Relaxed structures: Al3Tl on amorphous HfSiO4

The learned potential PET-MAD made the oxide and the electrode by melting and quenching. DFT then relaxed the atoms toward forces of 0.1 eV/Å.

A periodic stack of oxide and electrode (Al47Hf19O76Si19Tl15), relaxed in r2SCAN:
176
Lattice="10.5 0 0 0 10.5 0 0 0 27.5698" pbc="T T T"
Si 10.17 1.648 0.22
O 7.26 7.046 0.198
O 1.146 0.96 0.503
O 6.629 2.472 0.6
O 5.576 9.162 0.638
O 1.901 8.903 0.66
O 0.126 6.213 1.146
Hf 10.185 8.129 1.111
Si 6.91 8.318 1.146
Hf 5.598 0.856 1.24
O 3.645 6.546 1.247
O 8.365 9.084 1.178
O 9.282 1.435 1.523
O 5.666 4.982 1.734
O 3.631 0.847 1.838
O 8.712 4.472 2.023
Hf 1.935 10.217 2.245
Hf 6.926 3.669 2.346
Si 4.186 5.429 2.257
Si 9.833 5.546 2.391
O 6.893 0.261 2.528
O 3.237 4.114 2.453
O 0.048 9.57 2.532
O 6.601 7.76 2.646
O 5.434 2.293 2.851
O 9.091 6.985 2.867
Hf 8.783 0.12 3.074
Hf 3.551 2.364 3.26
O 2.76 8.906 3.447
O 0.314 5.14 3.586
O 4.339 6.075 3.723
Si 7.815 7.613 3.718
O 1.77 1.135 3.76
O 8.281 9.036 4.246
O 6.864 4.145 4.305
O 9.019 1.136 4.788
O 7.41 6.65 4.926
Si 2.51 8.507 5.001
O 3.6 1.878 5.225
O 1.187 7.581 5.153
Si 4 6.087 5.292
Si 2.252 0.987 5.368
Hf 0.807 5.664 5.403
Si 6.791 5.245 5.465
O 2.688 5.194 5.633
O 3.745 7.658 5.658
O 9.881 3.766 5.784
O 2.456 9.935 5.788
Tl 6.086 10.174 5.809
O 5.299 5.513 6.049
O 1.128 1.577 6.338
Hf 9.729 1.837 6.461
O 7.644 4.877 6.79
Si 9.2 4.581 7.056
O 10.182 5.851 7.088
O 9.25 3.341 8.111
Tl 9.034 8.396 8.197
Tl 7.068 0.53 8.738
Tl 4.377 5.374 9.099
Al 10.264 0.366 9.351
Tl 1.499 7.327 9.412
Tl 3.005 1.034 9.636
Al 9.276 2.904 9.861
Tl 4.437 8.722 9.998
Al 9.008 6.655 10.63
Tl 5.877 2.659 10.779
Al 7.29 8.872 10.816
Al 6.274 6.382 11.129
Al 0.28 4.519 11.223
Al 9.985 9.15 11.321
Al 8.33 0.924 11.381
Al 0.777 1.721 11.418
Tl 3.012 3.703 11.476
Al 7.983 4.324 11.784
Al 2.073 9.592 11.926
Al 3.628 6.539 11.954
Al 0.977 6.889 12.31
Tl 5.043 10.433 12.584
Al 8.366 7.017 13.318
Al 10.073 3.101 13.51
Al 7.961 9.689 13.474
Al 7.503 2.188 13.779
Al 5.788 6.165 13.842
Al 1.778 1.01 13.904
Al 0.096 8.889 14.14
Tl 4.68 3.068 14.21
Al 3.035 8.91 14.351
Al 3.075 5.981 14.571
Al 0.121 5.969 14.714
Al 8.108 4.723 14.751
Al 9.559 0.811 14.954
Tl 5.889 8.63 15.272
Tl 1.671 3.487 15.351
Al 3.928 0.564 15.945
Al 6.92 0.768 16.03
Al 5.655 5.162 16.234
Al 1.709 7.618 16.25
Al 1.279 10.373 16.369
Al 7.702 3.648 17.29
Al 9.795 1.794 17.424
Al 5.059 2.658 17.36
Al 3.166 5.143 17.395
Al 8.858 9.673 17.519
Tl 8.08 6.75 17.597
Al 0.305 6.066 17.939
Al 3.514 9.229 18.101
Al 1.146 3.528 18.189
Al 5.139 6.783 18.323
Al 6.278 9.282 18.502
Al 0.741 8.839 18.632
Al 7.298 1.294 18.712
Al 1.81 0.959 18.928
Al 2.474 6.856 19.369
Al 3.473 3.291 19.472
Al 4.612 0.854 19.551
Tl 8.996 3.76 19.817
Al 9.684 0.479 19.908
O 5.944 6.265 19.887
O 6.532 8.797 20.314
Si 6.664 7.3 20.95
O 2.685 6.296 21.143
O 8.259 7.046 21.18
Hf 7.113 0.011 21.41
O 5.045 0.476 21.434
Hf 4.668 5.366 21.555
O 10.435 8.727 21.605
O 5.942 3.89 21.656
O 0.081 6.112 21.663
Si 9.642 7.374 21.939
Si 1.562 5.787 22.245
O 5.732 6.963 22.2
O 2.683 10.138 22.347
O 7.389 1.738 22.414
O 1.594 4.216 22.484
Si 3.942 0.601 22.666
O 0.83 1.665 22.709
Hf 9.407 2.377 22.738
O 7.447 9.145 22.84
Hf 0.757 10.16 22.752
O 3.519 2.127 22.922
Si 6.754 3.231 22.852
O 8.189 3.941 23.112
O 4.095 5.226 23.415
O 9.401 7.547 23.61
O 1.724 6.571 23.66
O 9.434 0.509 23.809
Hf 1.982 2.887 23.906
O 4.614 0.129 24.113
Si 7.954 8.277 24.092
O 5.904 2.975 24.174
O 10.229 3.14 24.581
O 7.162 7.011 24.64
O 0.979 9.268 24.584
Hf 0.594 7.165 25.197
Si 8.764 0.314 25.27
O 2.395 1.134 25.318
Hf 3.639 5.529 25.255
O 8.248 9.277 25.344
Si 3.914 0.508 25.524
O 2.455 4.039 25.456
O 7.659 1.375 25.623
O 10.152 5.531 25.764
Si 9.624 4.005 25.85
Hf 6.326 2.773 26.082
O 7.963 4.21 26.062
O 5.274 4.567 26.2
Hf 6.725 6.009 26.225
O 2.367 7.005 26.186
O 4.937 7.029 26.183
O 3.424 9.682 26.347
O 9.923 0.583 26.45
Hf 1.347 10.045 26.45
O 4.898 1.296 26.56
O 10.474 8.417 26.738
O 10.11 3.135 27.169
Hf 3.741 7.928 27.452

A periodic stack of oxide and electrode (Al47Hf19O76Si19Tl15), relaxed in r2SCAN:
176
Lattice="10.5 0 0 0 10.5 0 0 0 27.2122" pbc="T T T"
Hf 9.67 4.907 0.011
O 2.209 0.212 0.22
O 8.531 1.188 0.349
O 1.563 7.799 0.292
O 1.103 4.536 0.356
O 3.536 5.543 0.404
O 4.921 1.067 0.497
O 7.296 9.038 0.916
O 3.2 2.883 0.998
Si 2.549 4.426 1.023
Hf 5.492 9.673 0.993
Hf 0.916 9.589 1.115
Hf 8.383 7.526 1.478
O 9.462 3.318 1.585
Si 9.266 1.725 1.676
O 5.779 3.984 1.892
O 0.13 0.908 1.993
O 9.354 5.703 1.978
O 6.729 6.524 2.004
Hf 4.834 2.361 2.247
O 4.382 8.794 2.385
O 9.814 8.671 2.526
O 2.469 4.682 2.623
O 6.07 0.711 2.654
Si 6.228 5.249 2.843
O 2.167 10.165 2.971
O 8.455 1.633 3.099
Hf 9.341 4.351 3.463
Si 3.392 9.191 3.544
Si 7.267 0.676 3.75
O 7.439 4.638 3.732
O 4.976 5.654 3.813
O 0.809 3.057 3.927
O 7.786 9.649 3.878
Hf 0.995 0.996 4.012
Si 1.705 4.466 4.008
Si 9.294 9.053 4.061
O 4.594 2.509 4.211
O 0.482 5.521 4.188
O 2.604 7.992 4.302
O 4.202 10.044 4.662
O 10.202 10.231 4.684
O 9.206 7.708 4.917
O 2.844 4.578 5.141
O 6.95 1.352 5.164
Si 4.291 5.352 5.239
O 2.16 0.9 5.563
O 9.261 4.465 5.666
Si 2.69 7.673 5.915
Hf 5.541 2.381 6.023
Si 3.397 10.472 6.013
O 5.326 4.476 6.145
Hf 10.035 6.329 6.05
O 3.99 6.714 6.063
O 1.344 6.992 6.412
O 2.929 9.085 6.704
O 4.436 0.842 6.897
Al 8.661 4.05 7.359
Al 6.234 5.094 7.755
Al 7.262 7.683 8.135
Tl 9.886 1.558 8.588
Tl 1.364 4.288 8.619
Al 4.872 0.734 8.799
Al 6.885 2.558 8.821
Al 9.38 6.251 8.843
Al 7.625 10.379 8.759
Al 4.275 3.586 9.13
Al 5.047 6.735 9.429
Tl 0.556 8.543 9.643
Tl 2.195 1.236 9.744
Al 3.336 8.884 9.787
Al 8.765 4.028 10.272
Al 5.894 9.119 10.362
Al 3.032 5.737 10.728
Al 7.548 6.82 10.742
Al 6.157 4.545 10.972
Al 0.292 5.723 11.125
Al 8.645 9.3 11.13
Al 7.23 1.072 11.27
Al 0.583 3.062 11.644
Al 3.881 3.16 11.738
Al 3.605 9.315 12.476
Al 0.673 9.823 12.485
Al 1.722 7.319 12.897
Al 5.018 1.05 12.977
Al 6.443 9.23 13.045
Al 2.237 1.371 13.135
Tl 8.489 3.082 13.091
Al 2.347 4.675 13.209
Tl 5.215 6.689 13.316
Tl 8.762 6.197 13.388
Al 5.735 3.649 13.644
Al 8.818 10.412 13.655
Al 0.55 3.077 14.444
Al 10.407 8.338 14.767
Al 6.549 0.772 15.109
Al 7.618 8.134 15.252
Al 1.236 5.767 15.366
Tl 2.935 8.873 15.37
Al 4.083 5.019 15.528
Al 8.99 1.728 15.817
Al 6.429 3.339 16.289
Al 5.194 7.287 16.532
Al 7.543 5.72 16.572
Tl 1.179 0.84 16.674
Tl 4.273 1.276 17.018
Al 9.216 9.664 16.958
Al 9.986 6.931 17.091
Al 6.321 9.651 17.187
Tl 9.867 4.038 17.274
Tl 2.454 3.67 17.61
Al 2.523 6.611 17.632
Al 5.288 5.012 18.011
Al 3.748 9.012 18.197
Al 0.924 8.782 18.334
Tl 7.667 1.591 18.446
Tl 7.564 7.545 18.955
Al 4.47 6.874 19.73
O 0.641 9.217 20.124
Tl 5.732 9.911 20.249
O 0.206 1.471 20.257
O 10.292 4.114 20.809
O 7.788 4.94 20.938
Si 0.183 0.042 20.987
O 4.844 3.214 21.092
O 9.828 6.762 21.062
Si 0.51 2.751 21.271
O 2.12 2.973 21.256
Hf 5.876 4.864 21.43
Si 9.286 5.266 21.403
O 4.297 6.239 21.611
O 9.267 9.925 21.604
Si 3.574 2.658 21.918
Hf 0.453 8.094 22.019
O 3.649 1.06 22.191
O 2.506 8.426 22.214
O 1.11 10.355 22.317
O 10.375 2.157 22.654
O 1.261 6.37 22.943
O 9.39 5.186 23.049
Hf 3.299 6.93 23.199
O 3.644 3.484 23.318
O 6.816 0.549 23.368
O 6.257 4.953 23.371
Hf 8.448 9.874 23.404
Hf 2.955 10.18 23.35
O 7.263 8.288 23.662
Si 0.306 5.331 23.815
O 10.052 8.497 23.845
O 4.55 8.559 23.827
O 1.107 3.972 23.852
Hf 0.57 2.164 24.505
O 1.927 0.679 24.738
Si 5.984 8.356 24.652
Si 6.114 0.707 24.806
O 9.254 0.698 24.835
O 4.503 0.864 24.847
Si 3.432 3.977 24.833
O 3.301 5.621 24.828
O 2.157 7.981 24.956
Hf 6.281 5.013 25.311
O 0.074 5.86 25.327
O 5.777 6.965 25.485
O 6.347 9.724 25.544
O 7.007 1.836 25.607
O 2.368 3.022 25.634
O 4.812 3.71 25.669
Hf 0.207 7.941 25.749
O 9.716 2.858 25.93
Si 8.582 1.656 26.003
O 7.854 4.665 26.357
Hf 3.33 1.438 26.506
Hf 3.233 7.201 26.552
O 10.209 9.516 26.823
O 4.347 8.703 26.928
O 9.259 6.995 27.006

A periodic stack of oxide and electrode (Al47Hf19O76Si19Tl15), relaxed in r2SCAN:
176
Lattice="10.5 0 0 0 10.5 0 0 0 27.0873" pbc="T T T"
O 5.304 10.004 0.166
Hf 0.993 2.64 0.254
O 3.259 5.88 0.391
O 9.569 2.394 0.55
Hf 9.976 6.696 0.586
O 0.941 8.081 0.748
Si 1.865 9.396 0.726
O 7.766 10.178 0.957
O 1.028 0.194 1.375
O 5.322 7.664 1.405
O 8.579 7.584 1.493
Si 4.825 9.21 1.508
O 3.214 9.216 1.647
O 2.017 2.885 1.957
O 7.416 3.308 2.003
O 0.015 5.383 2.008
Hf 4.238 6.174 1.992
O 4.596 3.986 2.116
Hf 7.942 9.1 2.636
Si 3.37 2.934 2.751
Si 6.111 3.877 2.78
Si 0.371 0.193 2.908
O 4.249 1.602 2.865
O 5.614 9.71 2.852
O 6.25 5.496 3.037
O 9.774 9.55 3.098
O 10.193 1.623 3.236
O 3.059 6.724 3.41
Si 10.339 5.456 3.596
O 7.521 0.649 3.733
Hf 8.469 2.337 3.724
O 8.729 5.275 3.924
O 1.597 10.431 3.915
O 7.396 7.681 4.016
Hf 5.489 0.8 4.17
O 6.204 3.024 4.151
O 3.139 3.648 4.181
Si 7.346 6.12 4.178
O 0.496 6.825 4.182
O 0.529 4.207 4.389
Si 2.054 6.925 4.676
O 3.827 0.123 5.214
Si 1.948 4.112 5.223
Si 2.326 9.957 5.258
O 2.316 8.347 5.386
O 6.768 5.574 5.61
O 8.373 2.638 5.679
O 2.29 5.652 5.666
O 5.71 1.476 6.156
O 1.962 3.012 6.365
Hf 6.545 3.531 6.497
O 1.777 0.246 6.554
Hf 3.54 1.784 6.722
O 4.583 3.598 6.942
Al 6.514 6.836 7.037
Al 8.881 1.546 7.124
Tl 8.248 9.137 7.094
Al 6.159 0.613 7.841
Al 4.957 8.616 8.133
Al 1.357 0.336 8.316
Al 4.653 3.66 8.818
Al 6.948 5.244 9.026
Tl 0.787 6.489 8.993
Al 7.449 2.65 9.134
Al 3.825 1.014 9.367
Al 2.645 8.698 9.504
Al 9.991 9.26 9.455
Al 9.997 1.776 9.588
Al 7.177 8.061 9.675
Tl 1.919 3.458 9.943
Al 9.325 4.568 10.085
Tl 4.131 6.2 10.158
Al 7.642 0.285 10.32
Al 5.118 9.633 10.78
Al 9.305 7.337 11.207
Tl 5.615 2.699 11.535
Al 6.886 5.767 11.62
Tl 2.314 0.062 11.8
Al 9.644 10.022 12.028
Tl 1.544 6.096 12.171
Al 7.191 8.592 12.463
Tl 9.837 2.318 12.723
Al 9.332 5.089 12.78
Al 7.191 0.732 13.03
Tl 2.813 3.289 13.456
Al 4.868 9.728 13.462
Al 5.568 6.815 13.752
Al 6.97 4.287 13.953
Tl 1.025 8.716 14.123
Al 8.336 6.968 14.392
Al 3.061 6.331 14.537
Al 8.759 9.729 14.623
Al 2.518 0.71 14.94
Al 0.39 5.732 14.941
Tl 5.277 1.899 15.034
Al 8.281 1.878 15.296
Al 0.499 2.768 15.388
Al 4.955 4.715 15.731
Al 3.873 8.706 15.801
Al 8.804 4.431 16.018
Al 2.444 4.446 16.554
Al 6.921 6.253 16.682
Tl 6.532 9.274 16.799
Al 10.048 0.36 16.851
Al 1.919 7.086 17.058
Tl 9.568 7.788 17.31
Al 4.095 0.583 17.484
Al 1.852 9.753 17.492
Al 1.765 2.068 17.816
Tl 6.888 1.773 18.043
Al 9.648 2.667 18.04
Al 4.292 3.182 18.018
Tl 4.466 6.82 18.223
Al 0.734 4.909 18.485
Al 8.496 5.064 18.624
Al 5.952 4.702 19.369
O 1.22 5.584 20.158
O 0.512 8.531 20.31
Si 0.619 6.987 20.789
O 5.983 10.143 20.77
O 3.249 0.52 20.879
O 8.671 9.791 20.851
O 0.574 0.453 21.239
O 6.06 4.882 21.216
O 1.875 2.825 21.335
O 9.671 6.583 21.321
Si 10.218 9.576 21.342
O 7.048 7.705 21.437
Si 7.24 9.306 21.431
Hf 7.875 5.852 21.476
Si 4.478 10.105 21.452
Si 1.956 1.229 21.568
O 4.065 8.556 21.559
O 1.601 6.976 22.122
Hf 1.526 4.605 22.206
O 3.382 5.249 22.29
O 8.535 4.245 22.645
O 10.157 8.926 22.83
O 4.677 0.254 22.94
O 8.133 1.471 22.96
Hf 5.103 4.547 22.979
Hf 3.552 7.387 23.067
O 7.084 9.608 23.072
O 10.461 2.654 23.25
O 2.114 1.113 23.266
O 5.959 2.854 23.316
Si 8.834 2.821 23.351
O 0.241 5.524 23.595
O 5.338 6.447 23.567
O 2.209 8.932 23.686
Hf 6.364 1.04 23.842
O 7.919 6.498 23.793
O 2.107 3.66 24.03
Hf 0.659 7.615 23.959
Si 1.282 2.265 24.125
Hf 6.589 7.983 24.163
O 4.65 8.68 24.47
O 2.427 6.601 24.658
Hf 3.353 10.223 24.688
Hf 9.145 5.339 24.769
O 8.566 3.279 24.942
O 4.485 4.268 25.019
O 4.529 1.442 25.164
O 1.054 1.661 25.566
O 10.044 7.045 25.577
O 7.132 0.758 25.694
Hf 2.635 4.994 25.832
O 7.134 8.637 25.901
Si 4.584 2.877 25.951
O 2.388 9.819 26.35
O 0.814 4.451 26.484
O 3.152 3.066 26.699
Si 6.883 10.028 26.727
O 5.954 3.043 26.78
O 8.551 5.137 26.772
Hf 7.964 3.233 26.957

A periodic stack of oxide and electrode (Al47Hf19O76Si19Tl15), relaxed in r2SCAN:
176
Lattice="10.5 0 0 0 10.5 0 0 0 26.9121" pbc="T T T"
O 3.599 3.666 0.131
O 8.928 2.218 0.222
Si 0.025 2.185 0.436
O 9.651 7.069 0.526
O 3.411 0 0.649
O 0.56 0.651 0.583
O 6.354 2.936 0.738
Hf 4.644 1.932 0.751
O 1.538 5.212 0.848
Si 7.89 3.079 1.134
O 8.366 4.605 1.156
O 6.995 7.743 1.177
Hf 0.862 6.96 1.368
O 9.399 9.438 1.546
O 0.44 2.865 1.866
O 1.544 9.065 1.856
Si 0.255 10.193 1.86
O 3.709 5.8 1.951
O 5.787 0.75 2.065
Hf 8.353 6.327 2.118
Si 3.132 9.703 2.051
O 3.374 2.267 2.241
Hf 2.393 3.891 2.174
O 4.27 8.593 2.177
O 8.114 2.245 2.614
O 10.209 6.351 2.957
Si 6.745 1.418 3.176
O 0.222 0.441 3.27
O 3.017 0.033 3.414
Hf 5.823 8.598 3.438
O 7.5 5.272 3.576
Si 3.751 6.042 3.584
O 7.832 7.897 3.663
Hf 10.254 2.456 3.903
O 1.244 3.966 3.873
O 2.236 6.616 3.888
O 7.252 0.048 3.957
O 3.68 4.439 3.972
O 5.039 6.877 4.047
O 6.123 2.442 4.216
O 9.484 4.123 4.862
Hf 0.604 5.874 4.903
O 10.316 8.404 4.871
O 4.954 9.592 4.854
Si 3.64 0.025 4.95
Si 8.082 4.967 5.027
Si 8.751 7.989 5.014
O 1.162 1.824 5.215
O 9.237 1.001 5.259
Hf 2.674 3.256 5.37
Hf 0.586 10.275 5.442
Si 7.838 0.202 5.516
O 3.954 1.535 5.481
O 8.848 6.418 5.555
O 2.444 9.873 5.821
O 8.047 9.128 5.946
O 7.062 4.295 6.04
Hf 5.841 2.711 6.186
O 1.623 4.711 6.25
O 6.859 0.993 6.48
O 4.17 3.795 6.644
Al 1.837 6.028 7.591
Tl 10.435 0.1 8.309
Al 4.085 4.641 8.256
Tl 4.245 7.703 8.298
Tl 8.945 3.186 8.561
Tl 7.208 6.005 8.865
Al 10.269 5.775 9.125
Tl 5.969 10.415 9.204
Al 6.058 3.143 9.416
Tl 3.263 1.595 9.634
Al 1.877 4.202 9.766
Al 0.272 1.904 10.424
Al 2.092 6.84 10.482
Al 8.764 9.97 10.484
Al 4.447 5.393 10.76
Al 9.915 7.589 10.938
Tl 1.684 9.708 11.027
Al 7.959 2.033 11.064
Al 7.121 7.766 11.056
Al 4.449 8.415 11.22
Al 6.86 4.573 11.817
Al 5.188 2.269 11.864
Tl 9.831 4.552 11.91
Al 6.569 10.248 12.32
Tl 2.091 3.008 12.578
Al 9.824 0.712 12.826
Al 3.875 0.1 13.097
Al 3.04 6.733 13.13
Al 8.7 8.598 13.125
Al 4.429 4.477 13.38
Al 5.901 7.012 13.376
Al 7.963 2.645 13.711
Al 1.643 0.728 14.442
Tl 0.146 6.472 14.441
Al 5.492 1.955 14.64
Al 7.67 0.081 14.824
Al 6.677 4.736 14.876
Al 2.538 8.665 14.855
Al 5.344 9.242 14.915
Al 10.323 9.321 15.346
Al 7.557 7.407 15.421
Al 9.817 1.609 15.539
Tl 1.498 3.732 15.72
Al 9.024 4.183 15.975
Al 4.308 4.296 16.119
Al 4.421 6.994 16.305
Al 3.655 1.583 16.614
Al 6.121 0.467 17.198
Al 6.506 3.129 17.263
Al 1.554 7.9 17.37
Al 3.807 9.458 17.413
Al 9.268 7.752 17.539
Al 8.688 10.389 17.478
Al 6.434 8.36 17.81
Al 10.437 5.408 17.93
Tl 1.232 0.642 18.038
Al 2.629 5.48 17.972
Tl 7.119 5.659 18.522
Tl 9.061 2.629 18.695
Al 3.983 3.321 18.714
Al 1.299 3.577 19.448
Tl 4.046 7.423 19.494
O 10.482 8.599 20.019
O 6.451 1.415 20.541
O 4.582 3.236 20.49
O 8.151 9.898 20.563
Si 9.642 9.608 21.012
Si 6.918 0.106 21.347
Si 5.9 2.715 21.337
O 1.427 3.698 21.296
O 0.517 6.176 21.297
Si 0.625 7.742 21.28
O 5.669 9.564 21.445
O 0.031 0.291 21.595
O 7.141 3.712 21.658
O 1.86 8.512 21.917
Hf 3.188 3.006 22.183
O 9.777 8.398 22.25
O 2.805 1.048 22.34
O 3.611 4.979 22.593
O 7.41 0.514 22.829
O 5.17 2.392 22.772
Hf 0.606 4.895 22.834
O 4.64 7.448 22.753
Si 5.635 8.711 22.818
Hf 1.499 10.302 22.864
O 7.125 8.171 23.067
O 9.069 5.679 23.349
Si 4.543 5.967 23.409
Hf 7.604 4.221 23.483
O 9.925 3.364 23.696
O 1.892 3.426 23.841
O 5.994 5.383 23.809
Hf 8.758 7.576 23.875
O 5.179 9.76 24.002
O 1.084 6.504 24.078
O 0.741 0.975 24.311
Si 0.632 2.559 24.484
O 2.454 8.925 24.545
Hf 6.557 1.016 24.557
O 7.297 2.804 24.744
O 3.598 6.35 24.793
Si 2.19 7.324 24.89
O 9.765 8.719 25.141
O 4.798 1.118 25.733
O 7.501 7.428 25.651
Hf 3.99 9.767 25.674
O 7.482 10.38 25.887
O 0.697 2.891 26.079
O 5.053 8.332 26.362
O 2.17 7.309 26.53
Si 6.239 7.277 26.686
Hf 8.602 8.958 26.669
O 5.584 5.835 26.79
Hf 3.622 5.582 26.86

A periodic stack of oxide and electrode (Al47Hf19O76Si19Tl15), relaxed in r2SCAN:
176
Lattice="10.5 0 0 0 10.5 0 0 0 28.2775" pbc="T T T"
O 3.735 0.329 0.097
Hf 8.093 5.908 0.119
O 1.052 9.304 0.372
O 4.18 8.056 0.459
O 9.653 2.286 0.619
Si 5.554 3.458 1.175
O 6.652 4.662 1.168
O 4.04 4.113 1.253
O 8.979 9.955 1.327
O 9.205 5.324 1.848
Hf 0.596 5.836 1.815
O 2.747 6.065 1.956
O 7.457 7.233 1.96
Si 4.341 8.63 2.022
Si 1.322 9.248 1.951
Hf 9.6 1.252 2.204
O 1.43 3.945 2.155
O 5.606 9.613 2.175
Si 2.926 4.48 2.393
O 2.874 9.214 2.381
O 0.488 7.914 2.504
Hf 7.524 9.158 2.473
O 5.782 2.677 2.568
O 0.771 0.135 2.689
O 7.75 0.973 2.989
O 4.637 7.382 2.986
Hf 7.429 5.564 3.233
Si 6.939 2.251 3.625
O 7.986 3.538 3.719
O 10.224 2.115 3.935
O 3.51 4.294 3.881
O 0.611 5.793 3.919
O 8.62 8.751 4.042
Hf 10.159 7.615 4.482
O 3.158 1.207 4.622
Hf 10.031 4.122 4.573
O 6.041 5.666 4.587
O 8.815 5.971 4.574
Hf 1.261 0.913 4.657
Hf 4.399 6.665 4.783
O 1.195 9.156 4.807
O 6.253 1.819 4.995
O 1.354 3.479 5.277
Si 2.792 4.219 5.421
O 4.518 8.36 5.691
O 2.892 5.783 5.789
Hf 4.548 1.605 5.952
O 3.747 3.337 6.369
O 0.845 0.372 6.526
Si 1.069 9.262 6.46
O 10.257 8.235 6.566
O 4.275 0.072 7.109
Si 4.014 8.975 7.114
O 2.376 8.734 7.227
Tl 9.186 3.668 7.483
Al 8.965 8.303 7.978
O 4.776 8.204 8.271
Al 7.849 6.032 8.554
Tl 6.323 2.729 8.688
Al 7.925 0.027 8.757
Al 6.299 8.233 9.125
Tl 1.653 3.588 9.296
Al 9.627 1.934 9.686
Al 10.426 9.806 9.872
Al 10.086 7.027 10.054
Tl 4.144 5.325 10.321
Al 5.918 0.175 10.547
Al 8.974 4.508 10.496
Tl 2.429 8.233 10.583
Al 4.188 2.261 10.66
Al 1.692 1.07 10.941
Al 6.893 6.242 11.026
Al 8.214 8.801 11.052
Al 7.465 2.308 11.472
Al 1.207 5.499 11.534
Al 5.144 8.322 11.68
Al 0.033 3.065 12.124
Al 9.533 0.499 12.181
Al 9.267 6.801 12.685
Al 5.096 3.573 12.843
Al 4.244 0.592 12.894
Al 7.069 10.128 13.099
Al 8.009 4.455 13.207
Al 1.462 10.023 13.156
Al 2.322 2.724 13.642
Al 5.753 6.322 13.563
Al 3.12 5.468 13.667
Al 1.18 7.371 13.75
Al 3.768 8.389 14.107
Al 7.047 2.026 14.257
Al 0.436 4.716 14.307
Tl 9.668 0.129 15.129
Tl 7.737 7.927 15.206
Al 2.774 0.446 15.275
Al 4.566 2.583 15.338
Al 5.581 10.344 15.307
Al 8.901 3.322 15.63
Al 6.634 4.803 15.645
Al 4.396 6.428 16.026
Al 0.941 2.427 16.074
Al 2.646 4.452 16.284
Tl 0.738 7.859 16.755
Al 6.914 1.628 17.043
Al 3.549 8.927 16.977
Tl 10.383 5.106 17.65
Al 1.358 0.145 17.718
Al 4.102 1.065 17.724
Al 4.974 3.779 17.771
Tl 6.567 6.793 17.95
Al 6.121 9.673 17.909
Al 9.546 1.904 17.993
Al 7.717 4.025 18.103
Tl 8.931 9.43 18.086
Tl 3.13 6.246 18.771
Tl 1.968 2.937 18.933
Tl 6.163 1.785 19.997
Tl 4.006 9.224 20.004
O 8.593 7.398 20.525
Hf 7.2 5.942 20.917
O 10.361 9.452 21.05
O 5.232 5.57 21.162
O 8.166 4.31 21.336
Si 9.548 8.144 21.587
O 1.812 1.365 21.906
Hf 0.067 0.56 22.195
O 9.355 2.089 22.197
O 0.053 7.071 22.266
O 3.821 3.092 22.485
Si 8.982 3.629 22.548
Hf 4.037 5.048 22.593
O 2.203 5.698 22.579
O 7.24 6.648 22.741
O 10.35 4.46 22.834
O 8.672 8.823 22.809
Si 2.999 1.775 22.931
O 3.978 0.499 23.105
Si 0.675 5.835 23.086
O 6.116 9.034 23.295
Si 7.385 8.062 23.464
O 8.036 3.675 23.878
O 0.306 10.493 24.029
O 6.628 1.437 24.071
O 4.974 5.738 24.22
Hf 5.371 0.005 24.332
O 2.325 1.996 24.409
O 0.622 6.124 24.699
Si 7.13 2.758 24.855
O 3.2 4.28 25.123
O 7.645 7.862 25.057
O 5.834 3.576 25.432
Si 4.737 4.773 25.481
Si 0.71 10.164 25.528
Si 2.336 3.01 25.652
O 2.288 10.066 25.813
O 0.109 8.68 25.992
O 5.325 8.773 26.007
O 8.043 2.287 26.098
O 0.828 3.344 26.057
O 4.793 0.708 26.184
Si 6.83 8.212 26.407
Hf 0.639 6.774 26.507
O 10.349 0.55 26.637
O 2.569 7.467 26.786
O 3.101 2.529 27.009
Hf 9.68 2.803 26.987
O 4.602 5.333 26.992
Hf 3.637 9.342 27.043
O 9.091 4.695 27.247
O 7.688 9.351 27.194
O 6.775 6.906 27.338
Si 4.307 1.557 27.478
Hf 9.602 9.388 27.732
O 9.625 7.299 27.943
O 1.375 5.685 28.116
O 5.481 2.425 28.217
Hf 3.36 6.229 28.193
